Relaxed structures from a DFT study of P at the Σ3 (111)[1-10] symmetric tilt grain boundary in bcc W

They can include metastable forms and reference structures, such as a clean host or a free molecule. Learned potentials proposed many of the starting structures, and made any amorphous part.

A slab (PW120), relaxed in r2SCAN with the first 20 atoms held:
121
Lattice="8.9633 0 0 4.4816 7.7624 0 0 0 39.32" pbc="T T F"
W 2.237 1.299 18.134
W 6.719 1.299 18.134
W 4.478 5.181 18.134
W 8.96 5.181 18.134
W 4.478 2.593 18.867
W 8.96 2.593 18.867
W 6.719 6.474 18.867
W 11.2 6.474 18.867
W 4.478 0.006 20.116
W 8.959 0.006 20.116
W 6.719 3.887 20.116
W 11.2 3.887 20.116
W 4.478 2.593 21.348
W 8.96 2.593 21.348
W 6.719 6.474 21.348
W 11.2 6.474 21.348
W 2.237 1.299 22.105
W 6.719 1.299 22.105
W 4.478 5.181 22.105
W 8.96 5.181 22.105
W 6.719 3.879 6.489
W 11.201 3.879 6.489
W 8.96 7.76 6.489
W 13.441 7.76 6.489
W 2.237 1.293 7.211
W 6.719 1.293 7.211
W 4.478 5.174 7.211
W 8.96 5.174 7.211
W 4.478 2.587 7.911
W 8.96 2.587 7.911
W 6.719 6.468 7.911
W 11.201 6.468 7.911
W 4.478 0.001 8.976
W 8.96 0.001 8.976
W 6.719 3.882 8.976
W 11.201 3.882 8.976
W 2.237 1.295 9.852
W 6.719 1.295 9.852
W 4.478 5.176 9.852
W 8.96 5.176 9.852
W 4.478 2.591 10.795
W 8.96 2.591 10.795
W 6.719 6.472 10.795
W 11.201 6.472 10.795
W 4.478 0.004 11.71
W 8.96 0.004 11.71
W 6.719 3.885 11.711
W 11.201 3.885 11.71
W 2.237 1.296 12.637
W 6.719 1.296 12.637
W 4.478 5.178 12.637
W 8.96 5.178 12.637
W 4.478 2.591 13.528
W 8.96 2.591 13.528
W 6.719 6.473 13.528
W 11.201 6.473 13.528
W 4.478 0.004 14.459
W 8.96 0.004 14.46
W 6.719 3.885 14.46
W 11.201 3.885 14.46
W 2.237 1.298 15.364
W 6.719 1.298 15.364
W 4.478 5.179 15.364
W 8.96 5.179 15.364
W 4.478 2.592 16.259
W 8.96 2.592 16.259
W 6.719 6.473 16.259
W 11.201 6.474 16.259
W 4.478 0.005 17.217
W 8.96 0.005 17.217
W 6.719 3.887 17.217
W 11.201 3.886 17.217
W 4.478 0.005 23.009
W 8.959 0.005 23.008
W 6.719 3.887 23.006
W 11.2 3.887 23.008
W 4.477 2.591 23.969
W 8.96 2.592 23.969
W 6.718 6.475 23.969
W 11.201 6.474 23.969
W 2.236 1.298 24.852
W 6.719 1.299 24.851
W 4.478 5.18 24.85
W 8.96 5.179 24.85
W 4.478 0.003 25.766
W 8.958 0.003 25.766
W 6.717 3.885 25.758
W 11.2 3.886 25.765
W 4.474 2.59 26.683
W 8.961 2.59 26.684
W 6.718 6.475 26.683
W 11.201 6.474 26.682
W 2.236 1.299 27.601
W 6.718 1.301 27.6
W 4.479 5.179 27.601
W 8.96 5.181 27.597
W 4.478 0.005 28.525
W 8.958 0.004 28.528
W 6.717 3.885 28.501
W 11.2 3.888 28.525
W 4.471 2.588 29.446
W 8.964 2.587 29.448
W 6.716 6.48 29.449
W 11.203 6.476 29.453
W 6.71 1.297 30.343
W 4.473 5.172 30.342
W 8.966 5.183 30.342
W 2.234 1.296 30.36
W 6.74 3.898 31.236
W 8.957 0 31.389
W 11.198 3.901 31.363
W 8.973 7.755 31.366
W 4.449 2.574 32.118
W 8.966 2.596 32.109
W 6.726 6.475 32.111
W 11.195 6.469 32.119
W 8.953 5.174 32.845
W 2.214 1.283 32.863
W 6.723 1.3 32.876
W 4.482 5.183 32.877
P 6.189 3.579 33.732
